Relaxed structures: R-3c CaCO3(10-11) on P3121 GaPO4(10-10)

2 cells of CaCO3(10-11) on 1 of GaPO4(10-10), with [1-210] along [1-210]; the film is strained by −3.3% and −4.5% in the plane and +2.7% along its normal. The learned potential PET-MAD placed the film on the substrate, for up to three pairs of terminations. DFT then relaxed up to 6 Å on each side of the interface, with the rest of the substrate held and the rest of the film rigid, and the same atoms of each slab alone.

The interface (18 C, 18 Ca, 15 Ga, 114 O and 15 P atoms), relaxed in r2SCAN+rVV10:
180
Lattice="4.8423 0 0 0 11.0317 0 0 0 56" pbc="T T F"
O 4.493 2.232 6.612
O 2.364 1.399 7.746
P 3.863 1.833 7.856
O 4.492 0.606 8.645
Ga 1.389 0.32 8.728
O 3.604 8.827 8.929
O 3.915 2.981 8.964
P 2.81 9.055 10.132
O 1.82 10.299 10.078
Ga 3.429 2.827 10.642
O 1.912 7.865 10.558
O 1.737 2.086 10.805
O 3.676 9.445 11.417
O 3.671 4.29 11.622
O 4.412 1.424 11.836
O 4.296 6.685 11.943
Ga 1.127 7.382 12.084
P 1.09 1.75 12.161
P 3.524 5.516 12.534
Ga 3.424 10.819 12.509
O 2.058 5.906 12.717
O 1.767 0.549 12.807
O 1.188 2.978 13.051
O 1.146 8.8 13.268
O 4.077 5.123 13.916
O 4.194 10.399 14.107
Ga 0.229 3.677 14.441
P 0.236 9.193 14.441
O 4.194 7.987 14.774
O 4.077 2.231 14.964
O 1.139 9.586 15.613
O 1.246 4.31 15.809
O 2.047 1.446 16.137
O 1.823 6.722 16.142
P 3.514 1.839 16.333
Ga 3.517 7.354 16.339
Ga 1.096 0 16.736
P 1.093 5.516 16.742
O 4.245 0.633 16.932
O 4.468 5.908 16.938
O 3.668 3.044 17.265
O 3.561 8.8 17.462
O 1.656 5.123 18.11
O 1.773 10.399 18.301
Ga 2.65 3.677 18.634
P 2.657 9.193 18.634
O 1.773 7.987 18.967
O 1.656 2.231 19.158
O 3.561 9.586 19.806
O 3.668 4.31 20.003
O 4.468 1.446 20.33
O 4.245 6.722 20.336
P 1.093 1.839 20.527
Ga 1.096 7.354 20.532
Ga 3.517 0 20.929
P 3.514 5.516 20.935
O 1.823 0.633 21.126
O 2.047 5.908 21.131
O 1.246 3.044 21.459
O 1.139 8.8 21.655
O 4.077 5.123 22.304
O 4.194 10.399 22.495
Ga 0.229 3.677 22.828
P 0.236 9.193 22.828
O 4.194 7.987 23.161
O 4.077 2.231 23.352
O 1.149 9.593 23.996
O 1.24 4.438 24.137
O 1.782 6.865 24.522
O 2.073 1.437 24.572
P 3.54 1.838 24.738
Ga 3.469 7.563 24.79
P 1.128 5.611 25.098
Ga 1.141 10.991 25.202
O 4.311 0.668 25.34
O 4.437 5.921 25.407
O 3.703 3.066 25.633
O 3.713 8.932 25.901
O 1.768 5.216 26.424
Ga 3.468 4.549 26.602
O 1.895 10.484 26.741
P 2.914 9.4 27.198
O 2.103 8.15 27.589
O 3.987 4.215 28.247
O 3.851 9.95 28.206
O 4.671 6.577 28.482
Ga 1.435 7.295 29.055
P 3.937 5.446 29.257
O 2.445 5.816 29.35
Ca 4.499 10.931 30.218
O 0.823 8.447 30.352
O 4.568 5.04 30.533
O 2.074 10.94 30.574
C 2.08 1.148 31.019
O 0.974 1.779 31.008
O 3.569 7.949 30.983
C 4.782 7.911 31.257
O 3.191 1.628 31.421
Ca 4.609 3.487 32.187
O 0.476 7.528 32.328
Ca 2.167 9.218 32.369
O 4.319 10.157 32.381
O 2.097 3.759 32.904
O 3.626 5.229 33.479
C 4.722 10.753 33.454
C 2.423 4.813 33.576
O 1.137 10.963 33.568
O 3.9 0.042 34.37
Ca 2.241 1.712 34.379
O 1.588 5.401 34.36
Ca 4.711 6.956 34.45
O 0.114 2.677 34.515
O 2.817 8.334 34.465
C 2.181 8.707 35.521
O 0.896 8.75 35.488
C 4.489 3.134 35.617
O 3.214 3.193 35.75
O 1.543 0.861 36.55
O 3.964 6.377 36.55
O 0.376 3.511 36.601
Ca 2.171 4.942 36.574
O 2.797 9.027 36.601
Ca 4.593 10.458 36.574
C 2.173 1.064 37.653
O 3.459 1.06 37.655
O 1.038 6.576 37.655
C 4.595 6.58 37.653
Ca 4.59 2.701 38.73
O 2.797 4.136 38.708
Ca 2.168 8.217 38.73
O 0.375 9.652 38.708
O 1.542 1.271 38.755
O 3.963 6.787 38.755
O 0.881 4.336 39.812
C 2.165 4.339 39.81
O 3.302 9.852 39.812
C 4.586 9.855 39.81
Ca 2.171 0.461 40.886
O 3.964 1.897 40.861
O 2.797 4.547 40.913
Ca 4.593 5.977 40.886
O 1.543 7.413 40.861
O 0.376 10.063 40.913
O 1.038 2.096 41.966
C 4.595 2.099 41.965
C 2.173 7.615 41.965
O 3.459 7.612 41.966
Ca 2.168 3.736 43.042
O 0.375 5.171 43.019
Ca 4.59 9.252 43.042
O 2.797 10.687 43.019
O 3.963 2.306 43.067
O 1.542 7.822 43.067
O 3.303 5.396 44.136
C 4.585 5.394 44.112
C 2.197 10.909 44.132
O 0.917 10.933 44.179
O 1.777 2.759 45.071
O 4.026 8.331 45.071
O 2.861 0.075 45.218
O 0.402 5.601 45.189
Ca 4.594 1.595 45.259
Ca 2.153 7.062 45.269
C 2.172 3.109 46.24
C 4.515 8.638 46.231
O 0.952 8.682 46.339
O 3.421 3.17 46.51
O 1.306 3.3 47.159
O 3.768 8.832 47.23
Ca 4.631 5.056 47.327
Ca 2.111 10.335 47.276
O 2.465 6.048 47.387
O 0.21 0.66 47.564
C 4.356 1.169 48.524
O 3.094 0.867 48.619
C 2.249 5.508 48.552
O 3.204 4.826 49.102
O 1.114 5.528 49.099
Ca 2.138 2.848 49.246
O 4.828 2.001 49.37

The strained slab of R-3c CaCO3(10-11) alone (18 C, 18 Ca and 54 O atoms), relaxed in r2SCAN+rVV10:
90
Lattice="4.8423 0 0 0 11.0317 0 0 0 33.6" pbc="T T F"
Ca 4.495 0.362 7.293
O 2.417 1.31 7.253
O 3.579 9.049 7.446
O 0.892 9.474 7.517
O 0.603 2.332 7.973
C 4.704 8.883 8.023
C 1.878 2.095 8.096
O 2.514 2.646 9.076
O 4.805 8.277 9.163
Ca 2.267 9.207 9.295
Ca 4.525 3.875 9.362
O 3.745 0.02 9.47
O 1.135 5.593 9.52
O 1.027 0.005 10.127
O 3.286 5.575 10.104
C 4.623 0.137 10.393
C 2.043 5.683 10.399
Ca 4.595 7.098 11.284
Ca 2.207 1.581 11.355
O 0.523 3.157 11.397
O 2.898 8.631 11.415
O 4.248 0.461 11.578
O 1.726 5.965 11.622
O 3.39 3.292 12.388
O 0.938 8.781 12.44
C 4.669 3.308 12.475
C 2.216 8.8 12.495
O 1.579 0.844 13.547
O 4 6.36 13.547
O 0.412 3.494 13.599
Ca 2.207 4.924 13.572
O 2.833 9.01 13.599
Ca 4.628 10.44 13.572
C 2.209 1.046 14.65
O 3.494 1.043 14.652
O 1.073 6.559 14.652
C 4.63 6.562 14.65
Ca 4.625 2.684 15.727
O 2.832 4.119 15.705
Ca 2.204 8.2 15.727
O 0.411 9.634 15.705
O 1.578 1.253 15.752
O 3.999 6.769 15.752
O 0.917 4.319 16.809
C 2.201 4.322 16.808
O 3.338 9.834 16.809
C 4.622 9.838 16.808
Ca 2.207 0.444 17.883
O 4 1.879 17.859
O 2.833 4.529 17.91
Ca 4.628 5.96 17.883
O 1.579 7.395 17.859
O 0.412 10.045 17.91
O 1.073 2.078 18.964
C 4.63 2.082 18.962
C 2.209 7.598 18.962
O 3.494 7.594 18.964
Ca 2.204 3.719 20.039
O 0.411 5.154 20.017
Ca 4.625 9.235 20.039
O 2.832 10.67 20.017
O 3.999 2.289 20.064
O 1.578 7.805 20.064
O 3.338 5.378 21.133
C 4.62 5.376 21.11
C 2.233 10.892 21.13
O 0.953 10.915 21.177
O 1.813 2.741 22.068
O 4.061 8.313 22.068
O 2.897 0.058 22.215
O 0.438 5.583 22.187
Ca 4.63 1.577 22.257
Ca 2.188 7.045 22.267
C 2.208 3.092 23.237
C 4.551 8.621 23.228
O 0.988 8.664 23.337
O 3.456 3.152 23.508
O 1.341 3.282 24.157
O 3.804 8.814 24.228
Ca 4.667 5.039 24.325
Ca 2.147 10.318 24.274
O 2.501 6.031 24.384
O 0.245 0.642 24.561
C 4.391 1.152 25.522
C 2.285 5.49 25.549
O 3.13 0.849 25.616
O 3.24 4.809 26.1
O 1.15 5.51 26.097
Ca 2.174 2.831 26.244
O 0.022 1.983 26.367
